Relaxed point defects in HgGa4As4S (R3m)

Each is one defect in a periodic cell, named by the atoms that it adds and removes. Nearby atoms may have rearranged, and its site needn't be the most stable one. Unless it was free, the lattice is the bulk crystal's, which may come from another functional.

Hg in place of one As atom (As27Ga28Hg8S7, charge -3), relaxed in r2SCAN:
70
Lattice="-8.047 -6.9689 0 2.0118 -10.4534 0 0 -2.323 16.612" pbc="T T T"
Hg -6.029 -10.474 0.049
Hg -1.971 -10.399 0.005
Hg 0.025 -6.971 0.047
Hg -1.972 -3.54 0.028
Hg 0.005 -0.063 0.006
Hg -3.99 -13.896 0.064
Hg -4.086 -7.001 0.068
As -6.046 -17.436 2.562
As -4.057 -13.918 2.612
As -6.041 -10.456 2.599
As -2.003 -10.427 2.557
As -4.048 -6.968 2.617
As -0.009 -6.954 2.596
As -2.047 -3.483 2.576
Ga -6.048 -15.134 3.405
Ga -3.987 -11.591 3.408
Ga -0.003 -11.616 3.389
Ga -6.044 -8.144 3.415
Ga -2.006 -8.125 3.404
Ga -4.048 -4.64 3.408
Ga -0.027 -4.629 3.403
As -6.056 -15.088 5.833
As -4.034 -11.606 5.832
As -0.011 -11.611 5.843
As -0.01 -4.635 5.826
As -6.041 -8.128 5.861
As -2.021 -8.104 5.852
As -4.051 -4.643 5.855
Ga -4.05 -16.259 6.684
Ga -6.038 -12.768 6.732
Ga -2.024 -12.773 6.675
Ga -4.006 -9.3 6.681
Ga 0.001 -9.289 6.672
Ga -2.008 -5.779 6.682
Ga 0 -2.327 6.682
As -4.02 -16.307 9.128
As -1.993 -12.872 9.121
As -0.108 -9.309 9.117
As -3.968 -9.236 9.126
As -2.043 -5.773 9.128
As 0.04 -2.239 9.128
Hg -6.043 -12.755 9.199
Ga -6.088 -17.368 9.855
Ga -4.036 -13.984 9.899
Ga -2.039 -10.557 9.865
Ga -5.977 -10.415 9.861
Ga -4.001 -6.952 9.902
Ga -0.012 -6.991 9.867
Ga -1.931 -3.459 9.863
As -6.037 -17.404 12.339
As -2.03 -10.469 12.346
As -1.993 -3.489 12.345
As -3.981 -13.974 12.39
As -6.025 -10.399 12.364
As -4.02 -6.963 12.38
As -0.053 -6.999 12.368
Ga -6.036 -15.086 13.134
Ga -4.035 -11.641 13.129
Ga 0.014 -11.616 13.116
Ga 0.042 -4.665 13.107
Ga -1.979 -15.101 13.194
Ga -2.014 -8.154 13.189
Ga -6.031 -8.123 13.186
S -6.03 -15.103 15.444
S -4.029 -11.619 15.442
S 0.042 -11.594 15.415
S 0.009 -4.684 15.418
S -1.964 -15.083 15.491
S -2.056 -8.192 15.492
S -6.05 -8.082 15.487

Hg in place of one As atom (As27Ga28Hg8S7, charge +2, atomic moments summing to 0.5 μB), relaxed in r2SCAN:
70
Lattice="-8.047 -6.9689 0 2.0118 -10.4534 0 0 -2.323 16.612" pbc="T T T"
Hg -4.067 -13.888 0.023
Hg -2.026 -10.556 0.05
Hg 0.045 -6.872 0.043
Hg -2.096 -3.553 0.049
Hg -5.929 -10.455 0.055
Hg -3.917 -7.067 0.056
As -4.027 -13.998 2.563
As -6.061 -10.482 2.586
As -2.137 -10.454 2.584
As -3.933 -6.921 2.582
As -0.043 -6.922 2.582
As -2.016 -3.427 2.584
Hg -6.024 -17.439 2.672
Ga -4.103 -11.675 3.43
Ga -5.828 -8.191 3.415
Ga -2 -8.142 3.428
Ga -4.007 -4.625 3.426
Ga -0.031 -4.589 3.432
Ga -6.088 -14.826 3.501
Ga -0.254 -11.631 3.48
As -6.044 -15.105 5.895
As -4.042 -11.623 5.869
As -0.009 -11.606 5.886
As -6.034 -8.128 5.853
As -2.023 -8.127 5.868
As -4.022 -4.638 5.863
As -0.013 -4.643 5.866
Ga -4 -16.268 6.672
Ga -6.044 -12.76 6.696
Ga -2.028 -12.789 6.686
Ga -4.015 -9.303 6.682
Ga -0.018 -9.288 6.69
Ga -2.009 -5.81 6.679
Ga 0.012 -2.327 6.669
As -4.029 -16.259 9.118
As -6.043 -12.771 9.137
As -2.017 -12.773 9.128
As -4.029 -9.293 9.128
As -0.006 -9.29 9.13
As -2.017 -5.803 9.124
As -0.002 -2.315 9.116
Ga -6.029 -17.428 9.922
Ga -4.019 -13.943 9.917
Ga -2.006 -10.457 9.924
Ga -6.035 -10.449 9.928
Ga -4.018 -6.971 9.912
Ga 0.002 -6.973 9.916
Ga -2.001 -3.485 9.918
As -6.031 -17.431 12.385
As -4.023 -13.943 12.368
As -6.037 -10.452 12.387
As -2.026 -10.446 12.376
As -4.003 -6.955 12.362
As 0.004 -6.985 12.364
As -2.005 -3.48 12.382
Ga -6.019 -15.113 13.138
Ga -1.998 -15.097 13.143
Ga -4.018 -11.631 13.143
Ga -0.011 -11.608 13.148
Ga -5.991 -8.123 13.136
Ga 0.012 -4.681 13.135
Ga -1.998 -8.133 13.15
S -6.027 -15.08 15.436
S -2.017 -15.128 15.442
S -3.992 -11.634 15.441
S -1.999 -8.141 15.444
S -0.08 -11.557 15.479
S -5.909 -8.097 15.458
S 0 -4.778 15.458
Hg 0.024 -2.346 15.823

Hg in place of one As atom (As27Ga28Hg8S7, charge -2, atomic moments summing to 0.6 μB), relaxed in r2SCAN:
70
Lattice="-8.047 -6.9689 0 2.0118 -10.4534 0 0 -2.323 16.612" pbc="T T T"
Hg -1.946 -10.436 0.027
Hg -4.115 -6.961 0.046
Hg -4.036 -14.077 0.072
Hg -6.011 -10.517 0.089
Hg 0.043 -7.089 0.083
Hg -2.046 -3.592 0.08
Hg -0.052 -0.52 0.085
As -4.017 -13.888 2.621
As -6.054 -10.38 2.625
As -2.133 -10.372 2.574
As -3.933 -6.938 2.592
As 0.036 -6.837 2.622
As -2.086 -3.377 2.612
Hg -6.023 -17.303 2.658
Ga -0.098 -11.467 3.32
Ga -4.076 -11.574 3.375
Ga -1.935 -8.067 3.352
Ga -5.966 -8.015 3.36
Ga -4.026 -4.63 3.37
Ga -0.052 -4.515 3.356
Ga -6.034 -14.977 3.482
As -4.025 -11.58 5.849
As -0.037 -11.596 5.816
As -2.004 -8.098 5.83
As -4.036 -4.618 5.844
As -0.005 -4.6 5.836
As -6.031 -15.031 5.921
As -5.992 -8.113 5.851
Ga 0.009 -9.29 6.626
Ga -2.003 -5.779 6.63
Ga 0.008 -2.271 6.613
Ga -4.009 -16.256 6.662
Ga -2.009 -12.756 6.666
Ga -6.027 -12.722 6.681
Ga -3.999 -9.265 6.672
As -4.017 -16.256 9.122
As -6.038 -12.75 9.13
As -2.03 -12.778 9.12
As -4.008 -9.284 9.125
As -0.006 -9.307 9.079
As -2.009 -5.792 9.089
As -0.002 -2.307 9.085
Ga -6.027 -17.422 9.918
Ga -4.023 -13.942 9.936
Ga -2.003 -10.462 9.928
Ga -6.025 -10.434 9.925
Ga -3.997 -6.964 9.925
Ga 0.008 -6.997 9.866
Ga -2.006 -3.477 9.912
As 0.005 -7.022 12.297
As -6.031 -17.428 12.366
As -4.025 -13.95 12.386
As -2.028 -10.461 12.37
As -6.036 -10.44 12.368
As -3.993 -6.961 12.374
As -2.012 -3.483 12.361
Ga 0.011 -4.709 13.063
Ga -6.025 -15.12 13.186
Ga -1.991 -15.105 13.198
Ga -4.031 -11.632 13.183
Ga -0.005 -11.611 13.172
Ga -5.998 -8.118 13.182
Ga -1.987 -8.147 13.189
S -0.014 -5.013 15.279
S 0.039 -11.651 15.419
S -6.107 -8.194 15.427
S -6.014 -15.153 15.457
S -2.029 -15.125 15.472
S -4.039 -11.633 15.454
S -2.012 -8.22 15.46

Hg in place of one Ga atom (As28Ga27Hg8S7, charge -1), relaxed in r2SCAN:
70
Lattice="-8.047 -6.9689 0 2.0118 -10.4534 0 0 -2.323 16.612" pbc="T T T"
Hg -4.029 -13.946 0.02
Hg -2.047 -10.495 0.04
Hg 2.01 -10.452 0.022
Hg -6.034 -10.412 0.038
Hg -3.985 -6.99 0.025
Hg 0.012 -6.986 0.007
Hg -2.001 -3.485 0.003
As -6.046 -17.418 2.572
As -4.032 -13.934 2.57
As -2.033 -10.455 2.581
As -6.045 -10.439 2.581
As -4.036 -6.96 2.567
As -0.01 -6.976 2.556
As -2.011 -3.477 2.552
Ga 0.004 -4.663 3.35
Ga -6.031 -15.105 3.37
Ga -4.031 -11.623 3.375
Ga 0.001 -11.616 3.367
Ga -6.036 -8.127 3.384
Ga -2.02 -8.129 3.353
Ga -4.008 -4.638 3.352
As -6.041 -15.101 5.823
As -4.032 -11.615 5.829
As 0.002 -11.602 5.821
As -6.056 -8.12 5.835
As -2.04 -8.123 5.797
As -0.002 -4.671 5.797
As -4.012 -4.624 5.799
Ga -3.989 -16.241 6.627
Ga -6.027 -12.79 6.642
Ga -1.997 -12.768 6.635
Ga -4.034 -9.293 6.631
Ga -0.023 -9.272 6.622
Ga -2.008 -5.814 6.627
Ga -0.002 -2.365 6.626
As -3.916 -16.192 9.041
As -0.103 -9.214 9.039
As -0.013 -2.441 9.042
As -6.015 -12.809 9.092
As -1.992 -12.728 9.087
As -4.075 -9.293 9.082
As -2.019 -5.808 9.081
Hg -6.028 -17.423 9.91
Ga -3.964 -13.935 9.869
Ga -6.054 -10.494 9.868
Ga -2.029 -10.407 9.869
Ga -4.007 -6.971 9.87
Ga 0.001 -6.958 9.872
Ga -2.014 -3.503 9.866
As -4.026 -13.942 12.338
As -2.004 -10.451 12.34
As -6.035 -10.447 12.339
As -4.034 -6.977 12.341
As 0.009 -6.972 12.342
As -2.014 -3.479 12.337
As -6.04 -17.421 12.51
Ga -2.001 -15.108 13.126
Ga -4.01 -11.622 13.122
Ga -2.002 -8.131 13.128
Ga 0.012 -4.652 13.125
Ga -6.021 -15.106 13.188
Ga 0.009 -11.622 13.187
Ga -6.033 -8.138 13.186
S -2.018 -15.116 15.421
S -4.02 -11.616 15.419
S -1.998 -8.127 15.423
S 0 -4.632 15.42
S -6.033 -15.053 15.482
S -0.044 -11.646 15.48
S -6.004 -8.152 15.478

Ga in place of one S atom (As28Ga29Hg7S6, charge +1), relaxed in r2SCAN:
70
Lattice="-8.047 -6.9689 0 2.0118 -10.4534 0 0 -2.323 16.612" pbc="T T T"
Hg 1.965 -10.454 0.023
Hg -2.038 -3.51 0.013
Hg -3.76 -14.026 0.098
Hg -6.23 -10.551 0.18
Hg -0.089 -6.791 0.164
As -6.06 -17.404 2.567
As -4.062 -13.908 2.614
As -2.025 -10.419 2.55
As -4.06 -6.951 2.551
As -2.028 -3.47 2.566
As -6.063 -10.411 2.699
As -0.045 -6.95 2.687
Ga -0.013 -11.602 3.35
Ga -6.06 -15.106 3.386
Ga -4.016 -11.579 3.38
Ga -6.051 -8.079 3.407
Ga -2.063 -8.128 3.398
Ga -4.018 -4.638 3.363
Ga -0.022 -4.629 3.432
As -6.039 -15.09 5.835
As -4.022 -11.607 5.833
As 0 -11.595 5.8
As -6.047 -8.115 5.849
As -2.039 -8.12 5.848
As -4.03 -4.633 5.825
As -0.028 -4.641 5.861
Ga -4.013 -16.255 6.63
Ga -6.035 -12.77 6.625
Ga -1.987 -12.764 6.61
Ga -4.029 -9.296 6.647
Ga -0.004 -9.286 6.621
Ga -0.005 -2.323 6.621
Ga -2.019 -5.809 6.656
As -4.005 -16.262 9.07
As -6.028 -12.786 9.076
As -1.978 -12.775 9.057
As -4.018 -9.297 9.096
As 0.001 -9.301 9.075
As -2.011 -5.814 9.114
As 0.014 -2.347 9.061
Ga -6.012 -17.455 9.807
Ga -3.979 -13.936 9.818
Ga -6.013 -10.474 9.881
Ga -1.996 -10.472 9.889
Ga -4.008 -6.983 9.897
Ga 0.023 -6.991 9.889
Ga -1.984 -3.492 9.894
As -6.004 -17.493 12.239
As -3.955 -13.942 12.252
As -6.015 -10.477 12.341
As -1.996 -10.491 12.353
As -3.989 -6.991 12.354
As 0.049 -7.014 12.36
As -1.977 -3.504 12.361
Ga -5.884 -15.204 12.994
Ga -1.977 -15.121 13.109
Ga -4.01 -11.658 13.126
Ga 0.044 -11.623 13.128
Ga -6.003 -8.156 13.106
Ga -1.97 -8.173 13.131
Ga 0.043 -4.688 13.126
Ga -6.114 -15.058 15.358
S -2.028 -15 15.409
S -4.158 -11.757 15.426
S 0.059 -11.435 15.427
S -2.084 -8.171 15.435
S -6.086 -8.09 15.406
S -0.022 -4.648 15.428
Hg -1.975 -12.621 16.609
Hg -4.13 -9.438 16.608

Ga in place of one S atom (As28Ga29Hg7S6, charge +3), loosely relaxed in r2SCAN:
70
Lattice="-8.047 -6.9689 0 2.0118 -10.4534 0 0 -2.323 16.612" pbc="T T T"
Hg -2.105 -10.354 0.111
Hg -4.047 -6.997 0.09
Hg -1.98 -3.415 0.074
Hg -0.005 -0.227 0.07
Hg -3.586 -13.704 0.187
Hg -5.947 -10.175 0.173
Hg -0.543 -6.803 0.231
As -6.05 -17.455 2.592
As -4.044 -13.929 2.641
As -2 -10.434 2.628
As -4.076 -6.964 2.619
As -2.033 -3.49 2.597
As -6.043 -10.477 2.658
As -0.025 -6.971 2.658
Ga -6.043 -15.15 3.351
Ga -3.998 -11.608 3.424
Ga 0.006 -11.637 3.409
Ga -6.054 -8.151 3.429
Ga -2.052 -8.124 3.425
Ga -4.015 -4.654 3.409
Ga -0.029 -4.647 3.416
As -6.048 -15.103 5.798
As -0.016 -11.617 5.843
As -4.023 -4.644 5.846
As -0.013 -4.65 5.846
As -4.022 -11.614 5.859
As -6.051 -8.13 5.857
As -2.037 -8.12 5.854
Ga -4.02 -16.258 6.606
Ga -6.031 -12.791 6.61
Ga -4.03 -9.298 6.638
Ga -0.005 -9.295 6.603
Ga -0.007 -2.332 6.621
Ga -2.008 -12.789 6.653
Ga -2.004 -5.814 6.657
As -4.012 -16.263 9.047
As -6.038 -12.793 9.067
As -2.014 -12.801 9.099
As -4.019 -9.306 9.082
As -0.014 -9.297 9.052
As -2.014 -5.817 9.109
As 0.005 -2.355 9.062
Ga -6.023 -17.439 9.722
Ga -6.016 -10.477 9.849
Ga -4.03 -13.965 9.861
Ga -1.998 -10.482 9.851
Ga -4.021 -6.991 9.853
Ga 0.023 -6.998 9.861
Ga -1.995 -3.5 9.872
As -6.028 -17.511 12.192
As -4.02 -13.978 12.345
As -6.03 -10.493 12.313
As -2.007 -10.504 12.312
As -4.016 -6.997 12.312
As -1.989 -3.53 12.336
As 0 -7.023 12.353
Ga -6.016 -15.191 12.996
Ga -1.984 -15.14 13.064
Ga 0.019 -11.659 13.063
Ga -4.017 -11.649 13.07
Ga -6.01 -8.179 13.055
Ga -2.014 -8.196 13.064
Ga 0.037 -4.697 13.095
Ga -5.984 -16.752 15.095
S -1.906 -14.921 15.37
S -4.022 -11.578 15.385
S 0.234 -11.376 15.377
S -6.209 -7.957 15.367
S -2.181 -8.044 15.367
S 0.06 -4.761 15.399

Ga in place of one S atom (As28Ga29Hg7S6, charge -1), loosely relaxed in r2SCAN:
70
Lattice="-8.047 -6.9689 0 2.0118 -10.4534 0 0 -2.323 16.612" pbc="T T T"
Hg -2.142 -3.577 0.008
Hg -4.109 -13.804 0.082
Hg -6.561 -10.811 0.139
Hg 0.03 -6.408 0.079
As -6.005 -17.443 2.535
As -1.98 -10.479 2.527
As -3.995 -7.032 2.54
As -3.934 -14.001 2.633
As -6.007 -10.488 2.633
As 0.018 -7.012 2.606
As -1.96 -3.54 2.568
Ga 0.043 -11.651 3.31
Ga -5.976 -15.131 3.359
Ga -3.967 -11.676 3.353
Ga -6.002 -8.163 3.362
Ga -1.977 -8.187 3.371
Ga -3.95 -4.714 3.372
Ga 0.056 -4.713 3.426
As -6.032 -15.126 5.823
As -3.998 -11.625 5.82
As 0.023 -11.637 5.779
As -2.013 -8.153 5.835
As -6.021 -8.149 5.823
As -3.99 -4.681 5.827
As -0.002 -4.682 5.86
Ga -3.997 -16.283 6.613
Ga -6.004 -12.802 6.623
Ga -1.97 -12.8 6.599
Ga 0.009 -9.33 6.622
Ga 0.023 -2.359 6.608
Ga -4.004 -9.32 6.654
Ga -2 -5.841 6.666
As -1.988 -12.785 9.049
As -4.023 -16.285 9.058
As -6.029 -12.805 9.077
As -4.031 -9.311 9.108
As -0.004 -9.317 9.081
As -2.037 -5.818 9.101
As 0.009 -2.358 9.052
Ga -3.977 -13.961 9.837
Ga -6.021 -17.476 9.851
Ga -6.027 -10.493 9.905
Ga -2.007 -10.485 9.909
Ga -4.031 -6.99 9.915
Ga -0.016 -6.985 9.865
Ga -1.995 -3.49 9.901
As -6.032 -17.461 12.279
As -4.009 -13.96 12.259
As -0.059 -6.975 12.299
As -0.006 -13.921 12.356
As -6.042 -10.481 12.36
As -2.04 -10.487 12.373
As -4.04 -6.973 12.363
Ga -6.057 -15.111 12.955
Ga -0.009 -4.667 13.144
Ga -2 -15.103 13.161
Ga -4.042 -11.69 13.17
Ga 0.018 -11.593 13.173
Ga -6.033 -8.161 13.17
Ga -2.036 -8.163 13.159
Ga -5.836 -15.213 15.273
S -1.921 -14.986 15.432
S -4.217 -11.955 15.444
S -5.967 -8.159 15.444
S -2.204 -8.234 15.436
S -0.106 -4.586 15.423
S 0.08 -11.308 15.455
Hg -6.035 -19.662 16.579
Hg -1.904 -12.611 16.565
Hg -4.187 -9.651 16.596

Ga in place of one S atom (As28Ga29Hg7S6, charge -3), loosely relaxed in r2SCAN:
70
Lattice="-8.047 -6.9689 0 2.0118 -10.4534 0 0 -2.323 16.612" pbc="T T T"
Hg -4.327 -13.873 0.038
Hg -5.955 -10.692 0.034
Hg -3.979 -6.919 0.03
Hg 0.239 -6.893 0.011
As -2.052 -10.465 2.545
As -2.002 -3.488 2.55
As -6.04 -17.381 2.553
As -4.007 -13.957 2.648
As -6.034 -10.401 2.638
As -4.028 -6.957 2.59
As -0.051 -6.992 2.628
Ga 0.004 -11.607 3.3
Ga -6.044 -15.072 3.404
Ga -4.042 -11.635 3.391
Ga -2.018 -8.155 3.393
Ga -6.039 -8.113 3.394
Ga 0.029 -4.662 3.36
Ga -4.008 -4.637 3.392
As -4.023 -11.607 5.849
As 0.006 -11.599 5.777
As -0.014 -4.649 5.823
As -6.049 -15.102 5.856
As -2.049 -8.152 5.858
As -6.047 -8.094 5.857
As -4.008 -4.642 5.852
Ga -6.032 -12.775 6.632
Ga -1.98 -12.764 6.612
Ga -0.006 -9.3 6.641
Ga -2.007 -5.822 6.639
Ga 0 -2.33 6.611
Ga -4.013 -16.243 6.665
Ga -4.044 -9.3 6.672
As -4.031 -16.245 9.105
As -6.038 -12.783 9.078
As -1.984 -12.754 9.054
As -4.042 -9.297 9.114
As -0.004 -9.287 9.087
As -2.038 -5.809 9.074
As -0.001 -2.34 9.056
Ga -6.03 -17.46 9.89
Ga -3.976 -13.911 9.884
Ga -6.037 -10.479 9.91
Ga -1.999 -10.449 9.911
Ga -4.031 -6.974 9.916
Ga -0.02 -6.955 9.886
Ga -2.002 -3.493 9.894
As -6.034 -17.449 12.31
As -4 -13.918 12.302
As -6.033 -10.472 12.345
As -1.992 -10.445 12.346
As -4.04 -6.972 12.349
As -0.016 -6.958 12.302
As -2.009 -3.489 12.327
Ga -6.016 -15.108 13.057
Ga -1.997 -15.1 13.156
Ga -3.988 -11.612 13.166
Ga 0.018 -11.636 13.17
Ga -6.034 -8.161 13.165
Ga -2.01 -8.12 13.159
Ga 0.002 -4.653 13.172
S -1.976 -15.228 15.409
Ga -6.06 -15.058 15.358
S -0.131 -11.692 15.42
S -3.946 -11.521 15.414
S -6.017 -8.225 15.413
S -2.044 -8.092 15.413
S 0.039 -4.54 15.423
Hg -2.128 -12.969 16.575
Hg 1.935 -12.661 16.583
Hg -1.884 -5.778 16.578

Ga in place of one S atom (As28Ga29Hg7S6, charge +2, atomic moments summing to 0.6 μB), loosely relaxed in r2SCAN:
70
Lattice="-8.047 -6.9689 0 2.0118 -10.4534 0 0 -2.323 16.612" pbc="T T T"
Hg -8.005 -7.155 0.04
Hg -4.165 -6.798 0.04
Hg -2.085 -10.312 0.074
Hg -5.919 -10.182 0.149
Hg -2.075 -3.383 0.053
Hg -4.066 -13.46 0.171
Hg -0.537 -6.791 0.251
As -6.026 -17.435 2.573
As -6.009 -10.467 2.646
As -1.979 -10.42 2.605
As -4.052 -6.953 2.582
As -2.003 -3.48 2.581
As -3.982 -13.908 2.679
As 0.01 -6.966 2.671
Ga -5.981 -15.126 3.359
Ga -3.968 -11.601 3.438
Ga 0.027 -11.625 3.391
Ga -6.03 -8.136 3.416
Ga -2.029 -8.116 3.408
Ga -3.977 -4.651 3.404
Ga 0.002 -4.637 3.397
As -6.038 -15.119 5.805
As 0 -11.624 5.83
As -2.034 -8.122 5.844
As 0.002 -4.67 5.83
As -4.005 -4.649 5.844
As -4.003 -11.606 5.872
As -6.036 -8.138 5.853
Ga -4.001 -16.265 6.607
Ga -6.014 -12.805 6.609
Ga -0.005 -9.302 6.6
Ga 0.006 -2.359 6.603
Ga -1.989 -12.797 6.654
Ga -4.017 -9.297 6.666
Ga -1.995 -5.819 6.661
As -4.006 -16.284 9.044
As -0.01 -9.324 9.043
As 0.002 -2.392 9.037
As -6.034 -12.821 9.062
As -2.007 -12.829 9.103
As -4.021 -9.32 9.105
As -2.001 -5.835 9.11
Ga -6.018 -17.482 9.705
Ga -6.023 -10.509 9.849
Ga -4.026 -13.987 9.884
Ga -1.995 -10.508 9.858
Ga -4.012 -7 9.87
Ga 0.026 -7.025 9.873
Ga -1.993 -3.524 9.904
As -6.016 -17.546 12.125
As -6.028 -10.542 12.302
As -2.01 -10.538 12.318
As 0.008 -7.057 12.349
As -4.026 -7.008 12.327
As -4.054 -14.028 12.361
As -1.999 -3.55 12.374
Ga -6.042 -15.281 13.048
Ga -6.028 -8.225 13.016
Ga -2.009 -15.147 13.128
Ga -4.02 -11.699 13.089
Ga 0.054 -11.657 13.054
Ga -2.018 -8.217 13.055
Ga 0.033 -4.73 13.113
Ga -5.966 -16.598 15.213
S -6.219 -8.014 15.298
S -2.014 -14.94 15.438
S -4.012 -11.511 15.396
S 0.283 -11.306 15.361
S -2.148 -8.033 15.362
S 0.052 -4.774 15.417

Ga in place of one S atom (As28Ga29Hg7S6, charge -2, atomic moments summing to 0.6 μB), loosely relaxed in r2SCAN:
70
Lattice="-8.047 -6.9689 0 2.0118 -10.4534 0 0 -2.323 16.612" pbc="T T T"
Hg -4.214 -13.827 0.059
Hg -6.293 -10.753 0.081
Hg 0.116 -6.576 0.068
As -6.025 -17.424 2.538
As -2.009 -10.483 2.531
As -3.963 -13.992 2.635
As -6.031 -10.463 2.643
As -4.013 -7.015 2.558
As -0.019 -7.005 2.632
As -1.982 -3.532 2.556
Ga 0.026 -11.647 3.302
Ga -6.007 -15.111 3.367
Ga -4.002 -11.665 3.361
Ga -6.025 -8.151 3.373
Ga -2 -8.186 3.382
Ga -3.975 -4.698 3.377
Ga 0.033 -4.696 3.413
As -6.04 -15.127 5.829
As -4.009 -11.626 5.828
As 0.019 -11.632 5.775
As -2.032 -8.161 5.847
As -6.035 -8.132 5.835
As -3.999 -4.674 5.836
As -0.01 -4.678 5.854
Ga -4.006 -16.273 6.636
Ga -6.015 -12.803 6.623
Ga -1.974 -12.793 6.602
Ga 0.002 -9.326 6.625
Ga 0.015 -2.357 6.61
Ga -4.025 -9.32 6.663
Ga -2.006 -5.842 6.66
As -1.986 -12.778 9.046
As -4.027 -16.274 9.077
As -6.032 -12.805 9.074
As -4.033 -9.318 9.111
As -0.004 -9.314 9.078
As -2.037 -5.824 9.093
As 0.008 -2.361 9.052
Ga -6.024 -17.48 9.861
Ga -3.975 -13.946 9.856
Ga -6.03 -10.498 9.909
Ga -1.999 -10.478 9.911
Ga -4.033 -6.993 9.913
Ga -0.015 -6.984 9.875
Ga -1.998 -3.499 9.892
As -6.028 -17.464 12.283
As -4.001 -13.953 12.272
As -0.038 -6.982 12.302
As -2.012 -3.496 12.334
As -6.043 -10.487 12.354
As -2.01 -10.476 12.358
As -4.04 -6.983 12.353
Ga -6.032 -15.119 13.001
Ga -4.012 -11.659 13.148
Ga -1.998 -15.113 13.16
Ga 0.025 -11.634 13.157
Ga -6.033 -8.171 13.169
Ga -2.025 -8.155 13.158
Ga -0.006 -4.677 13.16
Ga -5.953 -15.152 15.314
S -1.944 -15.088 15.423
S -4.093 -11.785 15.415
S 0.001 -11.473 15.424
S -5.986 -8.185 15.433
S -2.154 -8.194 15.425
S -0.062 -4.576 15.426
Hg -1.936 -12.754 16.561
Hg 1.986 -12.684 16.573
Hg -4.103 -9.526 16.607
Hg -2.036 -5.88 16.594

Ga in place of one Hg atom (As28Ga29Hg6S7, charge +1), loosely relaxed in r2SCAN:
70
Lattice="-8.047 -6.9689 0 2.0118 -10.4534 0 0 -2.323 16.612" pbc="T T T"
Hg -4.068 -13.902 0.05
Hg -5.957 -10.452 0.041
Hg -2.039 -10.516 0.045
Hg 0.004 -6.918 0.05
Hg -3.968 -6.998 0.055
Hg -2.063 -3.493 0.053
As -6.048 -17.418 2.296
As -4.036 -13.939 2.585
As -6.048 -10.455 2.576
As -2.031 -10.451 2.58
As -4.034 -6.958 2.586
As -0.019 -6.97 2.582
As -2.014 -3.484 2.586
Ga -6.041 -15.138 3.3
Ga 0.024 -11.598 3.297
Ga -6.062 -8.122 3.297
Ga -4.03 -11.623 3.376
Ga -2.017 -8.138 3.376
Ga 0.004 -4.656 3.377
Ga -4.018 -4.643 3.377
As -6.045 -15.121 5.777
As -4.03 -11.615 5.825
As 0.014 -11.591 5.774
As -6.059 -8.116 5.776
As -2.022 -8.127 5.83
As -4.025 -4.637 5.831
As -0.011 -4.649 5.832
Ga -4.021 -16.264 6.615
Ga -6.032 -12.8 6.606
Ga -1.986 -12.763 6.61
Ga -4.033 -9.292 6.614
Ga 0.005 -9.291 6.632
Ga 0.003 -2.319 6.613
Ga -2.011 -5.816 6.651
As -4.034 -16.263 9.077
As -6.042 -12.781 9.072
As -2.002 -12.765 9.076
As -4.029 -9.291 9.085
As -0.004 -9.274 9.099
As -2.031 -5.812 9.115
As -0.003 -2.316 9.076
Ga -6.034 -17.426 9.893
Ga -4.011 -13.939 9.866
Ga -6.031 -10.46 9.875
Ga -1.995 -10.457 9.907
Ga -4.041 -6.985 9.916
Ga 0.007 -6.954 9.918
Ga -2.001 -3.487 9.889
As -4.023 -13.935 12.33
As -6.032 -10.456 12.349
As -6.041 -17.418 12.361
As -1.985 -10.458 12.385
As -4.051 -6.992 12.393
As -0.004 -6.934 12.393
As -2.02 -3.491 12.36
Ga -6.024 -15.093 13.134
Ga -2.017 -15.117 13.135
Ga -4.001 -11.625 13.13
Ga -2.001 -8.133 13.146
Ga 0.04 -11.644 13.175
Ga -6.068 -8.16 13.177
Ga 0.011 -4.605 13.182
S -6.051 -15.072 15.426
S -2.039 -15.13 15.426
S -3.986 -11.603 15.423
S -2.011 -8.12 15.439
S 0.124 -11.692 15.526
S -6.169 -8.213 15.526
S -0.001 -4.49 15.53
Ga -0.002 -2.318 16.385
